Relaxed structures: Pnma CaTiO3(001) on I-42d CuInS2(110)

2 cells of CaTiO3(001) on 2 of CuInS2(110), with [010] along [1-10]; the film is strained by +2.0% and +2.0% in the plane and −1.4% along its normal. The learned potential PET-MAD placed the film on the substrate, for up to three pairs of terminations. DFT then relaxed up to 6 Å on each side of the interface, with the rest of the substrate held and the rest of the film rigid, and the same atoms of each slab alone.

The strained slab of Pnma CaTiO3(001) alone (28 Ca, 84 O and 28 Ti atoms), relaxed in r2SCAN+rVV10:
140
Lattice="4.4591 6.3681 0 -9.0945 6.3681 0 0 0 30.72" pbc="T T F"
O -0.15 2.58 6.531
O 2.013 5.668 6.532
O -4.697 5.764 6.531
O -2.535 8.852 6.532
O -4.258 3.012 7.13
O -8.805 6.196 7.13
Ca -2.247 1.604 7.252
Ca -6.794 4.788 7.252
Ca -0.078 4.831 7.44
Ca -4.625 8.015 7.44
Ti 0.999 1.655 7.473
Ti -3.548 4.839 7.473
Ti 3.275 4.904 7.473
O -2.053 6.213 7.526
Ti -1.273 8.088 7.473
O -6.601 9.398 7.526
O -1.986 3.587 8.465
O -6.533 6.771 8.465
O 0.438 7.048 8.465
O -4.109 10.232 8.465
O 0.246 1.939 9.09
O -4.301 5.123 9.09
O 2.75 5.514 9.091
O -1.798 8.698 9.091
O 0.213 4.625 9.713
O -4.334 7.809 9.713
Ca -4.214 2.982 10.036
Ca -8.762 6.167 10.036
Ti -1.084 3.175 10.052
Ca 2.127 3.287 10.141
Ti 1.137 6.347 10.054
Ti -5.631 6.359 10.052
Ca -2.42 6.471 10.141
Ti -3.41 9.531 10.054
O -2.254 1.607 10.414
O -6.801 4.791 10.414
O -2.183 4.3 11.145
O -0.3 6.989 11.145
O -6.73 7.484 11.145
O -4.848 10.173 11.145
O 0.089 2.707 11.638
O 1.974 5.398 11.639
O -4.459 5.891 11.638
O -2.573 8.582 11.639
O 0.008 0.025 12.323
O -4.539 3.209 12.323
Ca -0.146 4.876 12.648
Ca -4.693 8.06 12.648
Ti -3.325 4.732 12.708
Ti -7.873 7.916 12.708
Ti -1.095 7.916 12.708
Ti -5.643 11.1 12.708
Ca -1.959 1.404 12.77
Ca -6.506 4.588 12.77
O -2.114 6.254 13.094
O -6.661 9.438 13.094
O -2.182 3.558 13.807
O -6.729 6.742 13.807
O 0.401 7.238 13.803
O -4.146 10.422 13.803
O 0.091 1.968 14.256
O -4.456 5.152 14.256
O 2.674 5.648 14.258
O -1.874 8.832 14.258
O 0.157 4.663 14.97
O -4.39 7.847 14.97
Ca -4.234 2.997 15.294
Ca -8.781 6.181 15.294
Ti -1.052 3.14 15.354
Ca 2.126 3.285 15.414
Ti -5.599 6.325 15.354
Ti 1.178 6.325 15.354
Ca -2.421 6.469 15.414
Ti -3.369 9.509 15.354
O -2.264 1.616 15.741
O -6.811 4.8 15.741
O -0.321 7.001 16.449
O -4.868 10.185 16.449
O -2.199 4.312 16.452
O -6.746 7.497 16.452
O 0.076 2.72 16.901
O 1.954 5.406 16.902
O -4.471 5.904 16.901
O -2.594 8.59 16.902
O 0.008 0.025 17.612
O -4.539 3.209 17.612
Ca -0.146 4.876 17.938
Ca -4.693 8.06 17.938
Ti -3.325 4.732 17.998
Ti -7.873 7.916 17.998
Ti -1.095 7.916 17.997
Ti -5.643 11.1 17.997
Ca -1.959 1.404 18.06
Ca -6.506 4.588 18.06
O -2.114 6.254 18.384
O -6.661 9.438 18.384
O -2.182 3.558 19.096
O -6.729 6.742 19.096
O 0.401 7.238 19.093
O -4.146 10.422 19.093
O 0.091 1.966 19.551
O -4.456 5.15 19.551
O 2.673 5.645 19.553
O -1.875 8.829 19.553
O 0.172 4.648 20.287
O -4.375 7.832 20.287
Ca -4.208 2.982 20.569
Ca -8.756 6.166 20.569
Ti -0.986 3.109 20.667
Ca 2.138 3.284 20.676
Ti -5.533 6.293 20.667
Ti 1.25 6.3 20.673
Ca -2.409 6.468 20.676
Ti -3.297 9.484 20.673
O -2.29 1.628 21.01
O -6.838 4.812 21.01
O -2.326 4.325 21.628
O -0.37 7.111 21.629
O -6.873 7.509 21.628
O -4.918 10.295 21.629
O -0.083 2.685 22.24
O 1.94 5.565 22.239
O -4.631 5.869 22.24
O -2.607 8.749 22.239
O -0.029 0.051 23.206
O -4.576 3.235 23.206
Ca -1.99 1.431 23.285
Ca -6.537 4.615 23.285
Ti -3.068 4.602 23.251
Ti -0.883 7.718 23.251
Ti -7.615 7.786 23.251
Ti -5.43 10.902 23.251
Ca 0.184 4.65 23.478
Ca -4.363 7.834 23.478
O 2.188 3.244 23.613
O -2.359 6.428 23.613
O -1.913 3.672 24.182
O -6.46 6.856 24.182
O 0.387 6.955 24.182
O -4.16 10.139 24.182
